Relaxed point defects in WN4Si2 (P63/mmc)

Each is one defect in a periodic cell, named by the atoms that it adds and removes. Nearby atoms may have rearranged, and its site needn't be the most stable one. Unless it was free, the lattice is the bulk crystal's, which may come from another functional.

One W vacancy (N72Si36W17, charge -1, atomic moments summing to 0.9 μB), relaxed in r2SCAN+rVV10:
125
Lattice="8.6838 0 0 4.3419 7.5204 0 0 0 19.6825" pbc="T T T"
N 8.682 3.346 1.414
N 7.239 5.847 1.413
N 10.121 5.845 1.409
N 1.442 0.833 1.463
N 4.342 0.838 1.454
N 7.239 0.831 1.456
N 2.896 3.343 1.454
N 5.784 3.341 1.462
N 4.338 5.855 1.454
Si 2.886 1.667 1.949
Si 7.24 4.18 1.93
Si 10.12 4.18 1.93
Si 8.679 6.676 1.932
Si 5.795 1.663 1.955
Si 8.678 1.673 1.98
Si 4.337 4.189 1.956
Si 5.788 6.678 1.979
Si 11.566 6.678 1.978
N 5.809 1.643 3.685
N 2.886 1.664 3.677
N 8.665 1.768 3.675
N 4.329 4.215 3.687
N 7.24 4.179 3.668
N 10.118 4.173 3.669
N 5.866 6.613 3.673
N 11.47 6.618 3.667
N 8.673 6.677 3.672
W 4.343 2.508 4.919
W 7.293 2.509 4.919
W 10.094 2.492 4.919
W 8.679 5.01 4.919
W 11.535 5.046 4.919
W 5.824 5.061 4.919
W 7.207 7.497 4.919
W 10.139 7.472 4.919
N 5.809 1.643 6.153
N 2.886 1.664 6.161
N 8.665 1.768 6.163
N 4.329 4.215 6.151
N 7.24 4.179 6.17
N 10.118 4.173 6.169
N 5.866 6.613 6.165
N 11.47 6.618 6.171
N 8.674 6.677 6.166
Si 2.886 1.667 7.889
Si 5.795 1.663 7.883
Si 8.678 1.673 7.858
Si 4.337 4.189 7.882
Si 7.24 4.18 7.908
Si 10.121 4.18 7.908
Si 5.788 6.678 7.859
Si 8.68 6.676 7.906
Si 11.566 6.678 7.86
N 1.442 0.833 8.375
N 4.342 0.838 8.384
N 7.239 0.831 8.382
N 2.896 3.343 8.384
N 5.784 3.341 8.376
N 8.682 3.346 8.424
N 7.239 5.847 8.425
N 10.121 5.845 8.429
N 4.338 5.855 8.384
N 2.894 1.672 11.293
N 5.788 1.672 11.293
N 8.683 1.671 11.294
N 4.341 4.178 11.293
N 7.235 4.178 11.294
N 10.131 4.178 11.295
N 5.788 6.686 11.294
N 8.683 6.686 11.295
N 11.578 6.685 11.295
Si 1.448 0.838 11.769
Si 4.343 0.838 11.771
Si 7.238 0.838 11.769
Si 2.896 3.345 11.771
Si 5.79 3.345 11.771
Si 8.685 3.344 11.768
Si 4.343 5.852 11.769
Si 7.237 5.852 11.768
Si 10.132 5.852 11.768
N 1.452 0.841 13.508
N 4.346 0.842 13.508
N 7.241 0.841 13.508
N 2.899 3.348 13.508
N 5.794 3.348 13.509
N 8.688 3.348 13.508
N 4.346 5.855 13.508
N 7.241 5.855 13.508
N 10.136 5.855 13.508
W 0.006 0.007 14.761
W 2.901 0.007 14.761
W 5.796 0.007 14.761
W 1.453 2.514 14.761
W 4.348 2.514 14.761
W 7.243 2.514 14.761
W 2.901 5.021 14.761
W 5.796 5.021 14.761
W 8.69 5.021 14.761
N 1.452 0.841 16.014
N 4.346 0.842 16.013
N 7.241 0.841 16.014
N 2.899 3.348 16.013
N 5.794 3.348 16.013
N 8.688 3.348 16.014
N 4.347 5.855 16.014
N 7.241 5.855 16.014
N 10.136 5.855 16.014
Si 1.448 0.838 17.752
Si 4.343 0.838 17.751
Si 7.238 0.837 17.753
Si 2.896 3.345 17.751
Si 5.79 3.345 17.751
Si 8.685 3.344 17.753
Si 4.343 5.852 17.753
Si 7.237 5.852 17.753
Si 10.132 5.852 17.754
N 2.894 1.672 18.229
N 5.788 1.672 18.229
N 8.683 1.671 18.228
N 4.341 4.178 18.228
N 7.235 4.178 18.227
N 10.131 4.178 18.227
N 5.788 6.686 18.228
N 8.683 6.686 18.227
N 11.578 6.685 18.227

One interstitial N atom (N73Si36W18, charge +1), loosely relaxed in r2SCAN+rVV10:
127
Lattice="8.6838 0 0 4.3419 7.5204 0 0 0 19.6825" pbc="T T T"
N 4.376 0.838 1.446
N 10.156 5.866 1.444
N 1.475 0.838 1.458
N 7.26 0.842 1.452
N 2.925 3.352 1.458
N 5.813 3.35 1.471
N 8.706 3.355 1.457
N 4.367 5.855 1.471
N 7.26 5.855 1.472
Si 2.927 1.673 1.917
Si 5.813 1.674 1.936
Si 8.706 1.677 1.925
Si 7.258 4.184 1.95
Si 10.156 4.193 1.916
Si 5.812 6.688 1.949
Si 8.708 6.69 1.946
Si 11.6 6.692 1.934
Si 4.367 4.184 1.959
N 2.955 1.655 3.654
N 5.809 1.677 3.684
N 8.697 1.671 3.659
N 4.372 4.185 3.705
N 7.24 4.177 3.697
N 10.156 4.226 3.653
N 5.797 6.676 3.696
N 8.701 6.685 3.69
N 11.6 6.687 3.682
W 1.513 2.536 4.815
W 2.905 0.002 4.937
W 5.812 0.004 4.944
W 7.236 2.506 4.928
W 2.913 5.022 4.949
W 8.698 5.006 4.937
W 4.348 7.507 4.928
W 4.364 2.503 4.952
W 5.81 5.017 4.976
N 8.858 1.763 6.09
N 2.879 1.668 6.172
N 5.828 1.665 6.208
N 7.281 4.139 6.233
N 4.348 4.173 6.207
N 10.13 4.154 6.169
N 5.784 6.732 6.23
N 8.692 6.68 6.179
N 11.598 6.709 6.208
N 9.218 1.984 7.291
Si 2.828 1.652 7.938
Si 10.084 4.105 7.935
Si 4.314 4.154 7.949
Si 8.678 6.67 7.923
Si 5.782 1.654 7.956
Si 7.213 4.17 7.996
Si 5.777 6.659 7.991
Si 11.566 6.671 7.956
N 4.322 0.827 8.382
N 2.874 3.32 8.427
N 5.766 3.327 8.436
N 4.325 5.827 8.436
N 7.231 5.841 8.41
N 10.121 5.818 8.38
N 7.178 0.793 8.576
N 1.535 0.707 8.751
N 8.618 3.475 8.763
Si 8.666 1.655 8.919
N 8.655 1.655 11.017
N 2.874 1.666 11.239
N 5.76 1.664 11.233
N 4.314 4.165 11.241
N 7.198 4.168 11.241
N 10.114 4.167 11.238
N 5.759 6.661 11.241
N 8.657 6.672 11.231
N 11.555 6.666 11.232
Si 1.456 0.804 11.705
Si 4.318 0.824 11.72
Si 7.181 0.806 11.712
Si 2.875 3.335 11.735
Si 5.757 3.335 11.734
Si 8.658 3.371 11.703
Si 4.317 5.83 11.734
Si 7.212 5.839 11.723
Si 10.106 5.839 11.719
N 1.401 0.844 13.425
N 7.243 0.845 13.427
N 8.664 3.307 13.424
N 4.324 0.833 13.451
N 2.876 3.339 13.461
N 5.767 3.336 13.461
N 4.321 5.842 13.46
N 7.215 5.843 13.452
N 10.114 5.843 13.45
W 2.876 0 14.694
W 4.323 2.503 14.708
W 7.221 2.505 14.701
W 10.113 2.502 14.7
W 5.773 5.01 14.708
W 8.666 5.008 14.694
W 11.561 5.012 14.708
W 10.117 7.518 14.694
W 13.008 7.518 14.701
N 1.429 0.831 15.949
N 7.218 0.833 15.95
N 8.666 3.339 15.948
N 4.324 0.826 15.951
N 2.873 3.337 15.957
N 5.773 3.337 15.956
N 4.324 5.848 15.956
N 7.222 5.848 15.95
N 10.108 5.847 15.951
Si 1.428 0.83 17.689
Si 4.322 0.829 17.692
Si 7.216 0.83 17.69
Si 2.875 3.337 17.694
Si 5.77 3.337 17.694
Si 8.664 3.337 17.688
Si 4.322 5.844 17.694
Si 7.218 5.844 17.691
Si 10.11 5.845 17.692
N 2.873 1.663 18.177
N 5.767 1.663 18.176
N 8.662 1.664 18.173
N 4.32 4.171 18.179
N 7.216 4.171 18.175
N 10.108 4.171 18.177
N 5.768 6.678 18.175
N 8.662 6.677 18.177
N 11.556 6.678 18.176

One interstitial N atom (N73Si36W18, charge -1), loosely relaxed in r2SCAN+rVV10:
127
Lattice="8.6838 0 0 4.3419 7.5204 0 0 0 19.6825" pbc="T T T"
N 1.44 0.245 0.353
N 4.336 0.93 1.526
N 7.239 0.929 1.526
N 5.786 3.428 1.529
N 2.905 3.462 1.522
N 8.663 3.461 1.516
N 4.295 5.895 1.52
N 7.278 5.898 1.531
N 10.127 5.949 1.511
N 1.446 1.121 1.595
Si 5.785 6.768 1.758
Si 2.951 1.828 2.045
Si 5.785 1.757 1.999
Si 8.62 1.828 2.041
Si 4.341 4.273 2.013
Si 7.225 4.273 2.012
Si 10.125 4.28 1.989
Si 8.675 6.766 1.996
Si 11.578 6.763 1.993
N 5.778 6.781 3.645
N 5.779 1.752 3.738
N 4.334 4.249 3.743
N 7.227 4.248 3.742
N 10.12 4.26 3.728
N 8.681 6.768 3.731
N 11.564 6.766 3.73
N 2.893 1.768 3.753
N 8.668 1.77 3.751
W 2.876 0.073 4.961
W 5.778 0.077 4.984
W 8.68 0.075 4.96
W 4.335 2.587 4.998
W 7.218 2.585 4.996
W 10.121 2.594 4.991
W 5.78 5.106 4.958
W 8.672 5.093 4.98
W 11.566 5.092 4.98
N 2.882 1.744 6.233
N 5.779 1.746 6.242
N 8.677 1.745 6.232
N 4.338 4.265 6.23
N 7.222 4.264 6.231
N 10.121 4.26 6.235
N 5.779 6.765 6.213
N 8.668 6.762 6.227
N 11.576 6.762 6.227
Si 2.889 1.74 7.965
Si 5.783 1.741 7.975
Si 8.678 1.741 7.964
Si 10.125 4.25 7.968
Si 4.338 4.25 7.963
Si 7.229 4.25 7.963
Si 5.783 6.757 7.952
Si 8.676 6.756 7.961
Si 11.574 6.757 7.96
N 1.443 0.905 8.441
N 4.337 0.906 8.448
N 7.234 0.907 8.448
N 2.892 3.414 8.442
N 5.786 3.415 8.448
N 8.679 3.414 8.442
N 4.34 5.923 8.439
N 7.23 5.923 8.439
N 10.127 5.924 8.441
N 2.894 1.606 11.263
N 5.788 1.605 11.264
N 8.683 1.606 11.263
N 4.34 4.114 11.262
N 7.237 4.114 11.263
N 10.13 4.114 11.261
N 5.788 6.621 11.26
N 8.682 6.622 11.26
N 11.579 6.622 11.259
Si 1.449 0.772 11.762
Si 4.342 0.772 11.767
Si 7.239 0.773 11.767
Si 2.895 3.278 11.764
Si 5.79 3.279 11.758
Si 8.686 3.278 11.764
Si 4.344 5.788 11.761
Si 7.238 5.788 11.762
Si 10.133 5.788 11.753
N 1.452 0.764 13.488
N 4.342 0.767 13.491
N 7.247 0.768 13.491
N 2.897 3.265 13.487
N 5.793 3.271 13.482
N 8.692 3.264 13.487
N 4.349 5.783 13.484
N 7.24 5.784 13.484
N 10.137 5.785 13.477
W 4.348 2.437 14.739
W 7.242 2.439 14.739
W 2.895 4.944 14.727
W 5.798 4.941 14.732
W 8.697 4.943 14.728
W 10.139 7.451 14.739
W 1.455 2.414 14.757
W 4.367 7.458 14.758
W 7.226 7.46 14.758
N 1.453 0.761 16.031
N 4.345 0.767 15.994
N 7.244 0.767 15.992
N 2.899 3.271 15.984
N 5.794 3.271 15.989
N 8.691 3.271 15.983
N 4.333 5.762 15.966
N 7.256 5.763 15.967
N 10.137 5.776 15.986
Si 4.334 0.763 17.723
Si 7.246 0.763 17.721
Si 2.892 3.253 17.71
Si 5.791 3.259 17.725
Si 8.69 3.253 17.708
Si 4.335 5.744 17.686
Si 7.246 5.745 17.687
Si 10.132 5.773 17.721
N 5.789 6.488 18.123
N 5.789 1.586 18.213
N 8.643 1.623 18.244
N 4.333 4.084 18.2
N 7.246 4.085 18.201
N 10.131 4.098 18.209
N 8.677 6.603 18.205
N 11.584 6.602 18.204
Si 1.447 0.701 18.324
N 2.933 1.623 18.251

One interstitial N atom (N73Si36W18, charge -3), loosely relaxed in r2SCAN+rVV10:
127
Lattice="8.6838 0 0 4.3419 7.5204 0 0 0 19.6825" pbc="T T T"
N 0.64 0.375 0.363
N 8.765 3.369 1.51
N 7.294 5.919 1.51
N 4.456 0.913 1.63
N 7.243 0.864 1.639
N 3.011 3.415 1.63
N 5.867 3.396 1.61
N 4.363 5.854 1.642
N 10.166 5.877 1.589
Si 8.856 1.587 1.714
Si 5.796 6.888 1.713
Si 7.325 4.237 2.037
N 1.729 1.006 2.14
Si 5.888 1.731 2.129
Si 4.436 4.245 2.129
Si 10.196 4.193 2.061
Si 8.724 6.745 2.061
Si 11.617 6.715 2.07
Si 3.102 1.799 2.24
N 8.733 1.725 3.789
N 7.322 4.237 3.784
N 10.201 4.211 3.801
N 5.858 6.709 3.79
N 8.742 6.739 3.802
N 11.63 6.722 3.812
N 5.853 1.738 3.856
N 3.089 1.79 3.945
N 4.425 4.21 3.856
W 0.079 0.049 5.024
W 8.757 5.061 5.047
W 2.96 0.049 5.064
W 5.856 0.045 5.069
W 1.516 2.549 5.065
W 4.45 2.577 5.148
W 7.331 2.552 5.052
W 2.962 5.06 5.067
W 5.864 5.081 5.054
N 2.965 1.719 6.348
N 5.896 1.706 6.342
N 8.759 1.709 6.31
N 7.319 4.234 6.304
N 10.193 4.227 6.312
N 4.418 4.263 6.344
N 5.856 6.741 6.311
N 8.75 6.723 6.312
N 11.651 6.734 6.308
Si 8.746 1.71 8.026
Si 7.299 4.222 8.017
Si 10.191 4.221 8.026
Si 5.848 6.731 8.027
Si 8.744 6.727 8.026
Si 11.642 6.729 8.024
Si 2.956 1.714 8.053
Si 5.858 1.711 8.05
Si 4.404 4.229 8.051
N 1.507 0.878 8.541
N 4.409 0.876 8.539
N 7.306 0.875 8.54
N 2.955 3.392 8.539
N 5.856 3.389 8.533
N 8.745 3.385 8.521
N 4.403 5.902 8.54
N 7.297 5.893 8.521
N 10.194 5.893 8.522
N 2.85 1.641 11.184
N 5.74 1.639 11.193
N 8.63 1.64 11.18
N 4.293 4.145 11.193
N 7.186 4.145 11.19
N 10.083 4.146 11.195
N 5.739 6.648 11.18
N 8.636 6.654 11.195
N 11.53 6.653 11.194
Si 1.398 0.804 11.651
Si 4.294 0.805 11.685
Si 7.189 0.805 11.681
Si 2.847 3.311 11.685
Si 5.741 3.311 11.68
Si 8.635 3.31 11.675
Si 4.294 5.818 11.681
Si 7.187 5.818 11.675
Si 10.085 5.819 11.678
N 1.385 0.797 13.364
N 4.28 0.803 13.403
N 7.174 0.799 13.4
N 2.838 3.301 13.403
N 5.725 3.302 13.4
N 8.623 3.301 13.39
N 4.282 5.809 13.399
N 7.171 5.813 13.39
N 10.08 5.816 13.396
W 10.069 2.439 14.645
W 7.175 2.471 14.647
W 5.729 4.974 14.647
W 8.628 4.981 14.631
W 7.15 7.497 14.645
W 4.276 2.467 14.66
W 11.515 4.972 14.654
W 10.065 7.481 14.653
W 12.985 7.495 14.65
N 1.382 0.794 15.836
N 4.252 0.798 15.915
N 7.166 0.795 15.889
N 2.82 3.28 15.915
N 5.724 3.302 15.901
N 8.623 3.319 15.868
N 4.275 5.805 15.889
N 7.187 5.805 15.869
N 10.063 5.807 15.895
Si 7.158 0.798 17.622
Si 5.706 3.29 17.643
Si 8.607 3.299 17.59
Si 4.273 5.794 17.623
Si 7.164 5.799 17.592
Si 10.06 5.804 17.633
Si 4.212 0.788 17.656
Si 2.792 3.248 17.656
N 8.554 1.679 18.04
N 5.734 6.561 18.047
N 5.687 1.614 18.107
N 4.245 4.111 18.107
N 7.161 4.13 18.086
N 10.044 4.13 18.111
N 8.603 6.627 18.111
N 11.502 6.636 18.096
N 2.784 1.604 18.229
Si 1.244 0.717 18.56

One interstitial N atom (N73Si36W18, charge -2, atomic moments summing to 0.7 μB), loosely relaxed in r2SCAN+rVV10:
127
Lattice="8.6838 0 0 4.3419 7.5204 0 0 0 19.6825" pbc="T T T"
N 0.796 0.46 0.455
N 8.766 3.371 1.505
N 7.299 5.912 1.505
N 4.464 0.904 1.584
N 7.253 0.856 1.599
N 3.012 3.42 1.584
N 5.869 3.393 1.578
N 4.364 5.86 1.602
N 10.17 5.876 1.556
Si 8.819 1.624 1.834
Si 5.814 6.831 1.833
Si 7.324 4.233 2.015
Si 10.198 4.199 2.033
Si 8.733 6.738 2.034
Si 11.615 6.709 2.044
N 1.743 1.011 2.082
Si 5.893 1.726 2.086
Si 4.438 4.246 2.087
Si 3.142 1.818 2.184
N 8.726 1.718 3.742
N 5.849 6.702 3.743
N 5.85 1.729 3.815
N 4.42 4.205 3.815
N 7.316 4.226 3.76
N 10.201 4.209 3.772
N 8.744 6.733 3.772
N 11.625 6.714 3.783
N 3.064 1.771 3.887
W 0.066 0.04 4.994
W 2.96 0.04 5.028
W 5.851 0.039 5.037
W 1.512 2.546 5.028
W 7.318 2.545 5.022
W 2.958 5.05 5.036
W 5.862 5.069 5.021
W 8.751 5.055 5.018
W 4.438 2.564 5.103
N 2.958 1.71 6.306
N 5.884 1.703 6.304
N 8.754 1.703 6.27
N 4.415 4.248 6.304
N 7.313 4.225 6.272
N 10.189 4.218 6.28
N 5.85 6.734 6.27
N 8.745 6.719 6.28
N 11.646 6.726 6.277
Si 2.952 1.708 8.022
Si 5.853 1.706 8.023
Si 8.742 1.705 7.996
Si 4.401 4.221 8.023
Si 7.295 4.215 7.994
Si 10.188 4.214 8.003
Si 5.845 6.724 7.996
Si 8.741 6.721 8.003
Si 11.638 6.722 8.001
N 1.503 0.872 8.499
N 4.404 0.871 8.503
N 7.302 0.87 8.503
N 2.953 3.385 8.503
N 5.852 3.383 8.5
N 8.742 3.378 8.486
N 4.401 5.895 8.502
N 7.293 5.888 8.486
N 10.19 5.887 8.489
N 2.845 1.643 11.205
N 5.736 1.641 11.212
N 8.628 1.642 11.203
N 4.289 4.147 11.212
N 7.183 4.147 11.211
N 10.079 4.148 11.215
N 5.736 6.651 11.203
N 8.632 6.655 11.215
N 11.526 6.655 11.213
Si 1.395 0.806 11.681
Si 4.29 0.807 11.709
Si 7.185 0.807 11.705
Si 2.844 3.313 11.709
Si 5.737 3.313 11.702
Si 8.632 3.312 11.703
Si 4.291 5.82 11.705
Si 7.184 5.82 11.702
Si 10.081 5.821 11.703
N 1.384 0.801 13.398
N 4.278 0.806 13.43
N 7.174 0.804 13.426
N 2.836 3.304 13.43
N 5.724 3.306 13.425
N 8.621 3.305 13.421
N 4.282 5.813 13.426
N 7.171 5.816 13.421
N 10.076 5.819 13.425
W 10.069 2.447 14.677
W 4.278 2.472 14.685
W 7.173 2.475 14.674
W 5.728 4.977 14.674
W 8.627 4.983 14.665
W 11.514 4.977 14.68
W 7.153 7.499 14.677
W 10.065 7.486 14.679
W 12.981 7.497 14.679
N 1.381 0.799 15.877
N 4.255 0.804 15.941
N 7.168 0.8 15.917
N 2.822 3.286 15.941
N 5.724 3.307 15.928
N 8.62 3.315 15.907
N 4.276 5.81 15.917
N 7.179 5.811 15.907
N 10.065 5.813 15.929
Si 7.155 0.801 17.642
Si 8.606 3.299 17.628
Si 4.271 5.797 17.642
Si 7.159 5.805 17.628
Si 4.226 0.792 17.675
Si 2.798 3.265 17.675
Si 5.708 3.296 17.666
Si 10.059 5.808 17.665
N 5.692 1.621 18.136
N 8.553 1.669 18.106
N 4.249 4.119 18.137
N 7.161 4.134 18.123
N 10.046 4.132 18.146
N 5.721 6.573 18.106
N 8.602 6.634 18.146
N 11.507 6.644 18.137
N 2.804 1.619 18.256
Si 1.29 0.746 18.533

One interstitial N atom (N73Si36W18, charge +2, atomic moments summing to 0.8 μB), loosely relaxed in r2SCAN+rVV10:
127
Lattice="8.6838 0 0 4.3419 7.5204 0 0 0 19.6825" pbc="T T T"
Si 5.787 6.683 0.724
N 1.482 0.882 1.167
N 4.319 5.792 1.165
N 7.211 5.863 1.32
N 4.351 0.832 1.413
N 7.255 0.822 1.432
N 2.89 3.344 1.431
N 5.795 3.332 1.409
N 8.678 3.346 1.436
N 10.123 5.851 1.448
Si 8.711 1.646 1.872
Si 2.894 1.658 1.853
Si 5.799 1.66 1.892
Si 4.35 4.178 1.851
Si 7.217 4.189 1.89
Si 10.125 4.176 1.908
Si 8.659 6.689 1.896
Si 11.612 6.667 1.875
N 4.932 7.175 2.994
N 2.842 1.648 3.615
N 5.778 1.667 3.635
N 4.327 4.221 3.615
N 7.213 4.199 3.643
N 8.673 1.755 3.655
N 10.111 4.176 3.662
N 5.829 6.644 3.727
N 11.497 6.637 3.655
N 8.641 6.68 3.65
W 2.885 0.009 4.931
W 8.646 0.011 4.936
W 4.315 2.51 4.868
W 7.21 2.521 4.891
W 10.111 2.511 4.901
W 5.772 4.985 4.932
W 8.655 5.015 4.906
W 11.55 5.006 4.899
W 10.096 7.513 4.891
N 2.882 1.679 6.148
N 5.766 1.673 6.134
N 4.317 4.17 6.148
N 11.54 6.683 6.149
N 8.656 1.691 6.152
N 7.217 4.168 6.163
N 10.111 4.176 6.151
N 5.773 6.681 6.191
N 8.668 6.69 6.155
Si 2.879 1.676 7.903
Si 5.772 1.676 7.888
Si 8.668 1.678 7.913
Si 4.324 4.18 7.904
Si 7.22 4.18 7.915
Si 10.115 4.18 7.902
Si 5.774 6.687 7.933
Si 8.667 6.689 7.911
Si 11.56 6.687 7.91
N 1.433 0.846 8.38
N 4.329 0.842 8.368
N 7.221 0.842 8.366
N 2.88 3.348 8.372
N 5.773 3.345 8.369
N 8.671 3.348 8.378
N 4.322 5.852 8.38
N 7.227 5.852 8.387
N 10.117 5.853 8.372
N 2.893 1.676 11.326
N 5.788 1.675 11.323
N 8.683 1.676 11.326
N 4.34 4.182 11.326
N 7.236 4.182 11.325
N 10.13 4.182 11.324
N 5.788 6.689 11.328
N 8.683 6.688 11.326
N 11.577 6.688 11.326
Si 1.448 0.842 11.815
Si 4.343 0.842 11.81
Si 7.238 0.841 11.81
Si 2.895 3.349 11.813
Si 5.79 3.348 11.81
Si 8.686 3.349 11.814
Si 4.343 5.854 11.815
Si 7.238 5.855 11.814
Si 10.132 5.854 11.814
N 4.346 0.843 13.549
N 7.244 0.843 13.549
N 5.795 3.352 13.549
N 1.453 0.844 13.556
N 2.895 3.354 13.555
N 8.695 3.353 13.555
N 4.348 5.857 13.556
N 7.242 5.857 13.555
N 10.137 5.851 13.555
W 0.007 0.01 14.802
W 2.903 0.01 14.802
W 5.797 0.008 14.798
W 1.455 2.514 14.812
W 4.348 2.517 14.798
W 7.246 2.517 14.798
W 2.905 5.025 14.812
W 5.797 5.021 14.801
W 8.69 5.025 14.812
N 4.35 0.843 16.047
N 7.241 0.844 16.046
N 5.797 3.348 16.047
N 1.452 0.808 16.078
N 2.902 3.349 16.056
N 8.686 3.349 16.059
N 4.378 5.874 16.077
N 7.212 5.873 16.074
N 10.136 5.86 16.058
Si 4.352 0.843 17.769
Si 7.233 0.843 17.768
Si 1.451 0.897 17.783
Si 2.897 3.347 17.782
Si 5.793 3.337 17.77
Si 8.689 3.348 17.786
Si 4.297 5.823 17.781
Si 7.288 5.825 17.775
Si 10.134 5.851 17.784
N 2.905 1.675 18.274
N 5.791 1.672 18.273
N 8.677 1.674 18.28
N 4.347 4.17 18.273
N 7.234 4.176 18.285
N 10.133 4.18 18.282
N 8.686 6.691 18.282
N 11.576 6.693 18.277
N 5.794 6.683 18.497

One interstitial Si atom (N72Si37W18, charge +4), loosely relaxed in r2SCAN+rVV10:
127
Lattice="8.6838 0 0 4.3419 7.5204 0 0 0 19.6825" pbc="T T T"
Si 3.015 1.743 0.779
Si 8.553 1.744 0.769
Si 5.786 6.536 0.769
N 1.443 0.835 1.142
N 4.355 0.832 1.281
N 7.217 0.832 1.277
N 2.896 3.359 1.279
N 8.676 3.361 1.271
N 4.327 5.836 1.274
N 7.247 5.835 1.27
N 5.786 3.342 1.362
N 10.128 5.85 1.436
Si 5.785 1.681 1.89
Si 4.347 4.171 1.89
Si 7.221 4.17 1.888
Si 10.126 4.157 1.901
Si 8.661 6.694 1.9
Si 11.593 6.694 1.899
Si 1.435 0.828 2.997
N 2.803 1.619 3.63
N 5.778 1.648 3.595
N 8.754 1.624 3.628
N 10.119 4.137 3.623
N 4.316 4.183 3.594
N 7.247 4.184 3.593
N 8.642 6.699 3.622
N 11.603 6.698 3.622
N 5.782 6.769 3.627
W 4.309 2.489 4.851
W 7.238 2.489 4.851
W 5.778 5.023 4.852
W 8.675 5.012 4.873
W 11.563 5.005 4.873
W 10.12 7.51 4.872
W 10.122 2.522 4.98
W 7.242 7.499 4.98
W 12.997 7.504 4.977
N 5.778 1.678 6.106
N 4.343 4.166 6.107
N 7.219 4.167 6.108
N 2.904 1.675 6.184
N 8.654 1.679 6.181
N 10.12 4.205 6.157
N 5.779 6.654 6.182
N 8.703 6.665 6.157
N 11.541 6.663 6.155
Si 2.892 1.671 7.929
Si 5.782 1.668 7.871
Si 8.672 1.671 7.927
Si 4.335 4.174 7.871
Si 7.229 4.175 7.871
Si 10.124 4.183 7.915
Si 5.782 6.676 7.928
Si 8.684 6.678 7.915
Si 11.564 6.678 7.913
N 5.784 3.341 8.341
N 1.442 0.834 8.394
N 4.347 0.834 8.376
N 7.222 0.833 8.375
N 2.894 3.35 8.376
N 8.675 3.349 8.375
N 4.331 5.84 8.375
N 7.237 5.84 8.375
N 10.126 5.848 8.404
N 2.895 1.674 11.39
N 5.79 1.673 11.385
N 8.686 1.674 11.39
N 4.342 4.182 11.385
N 7.239 4.182 11.385
N 10.132 4.183 11.387
N 5.791 6.689 11.39
N 8.686 6.688 11.387
N 11.579 6.688 11.387
Si 4.346 0.839 11.846
Si 7.239 0.839 11.846
Si 2.897 3.349 11.846
Si 5.792 3.347 11.837
Si 8.688 3.349 11.847
Si 4.344 5.854 11.847
Si 7.241 5.854 11.847
Si 10.134 5.854 11.849
Si 1.451 0.841 11.853
N 1.454 0.844 13.616
N 4.347 0.835 13.608
N 7.244 0.835 13.608
N 5.795 3.35 13.595
N 2.893 3.354 13.609
N 8.698 3.354 13.609
N 4.343 5.863 13.608
N 7.249 5.862 13.609
N 10.137 5.857 13.616
W 4.349 2.516 14.842
W 7.245 2.517 14.841
W 5.797 5.021 14.841
W 0.01 0.011 14.858
W 2.902 0.011 14.859
W 5.797 0.01 14.868
W 1.456 2.514 14.859
W 2.904 5.023 14.867
W 8.692 5.024 14.868
N 4.319 0.863 16.119
N 7.272 0.864 16.118
N 2.903 3.315 16.119
N 5.795 3.349 16.083
N 8.685 3.314 16.121
N 4.381 5.871 16.118
N 7.208 5.87 16.12
N 10.137 5.856 16.12
N 1.451 0.842 16.183
Si 1.448 0.838 17.848
Si 4.393 0.811 17.808
Si 7.185 0.811 17.805
Si 5.789 3.345 17.787
Si 2.897 3.403 17.808
Si 8.681 3.405 17.808
Si 4.294 5.82 17.805
Si 7.287 5.819 17.808
Si 10.132 5.852 17.838
N 5.788 1.682 18.32
N 4.349 4.174 18.321
N 7.226 4.174 18.326
N 10.13 4.177 18.335
N 8.68 6.687 18.334
N 11.58 6.687 18.33
N 2.905 1.679 18.54
N 8.668 1.68 18.544
N 5.787 6.669 18.543
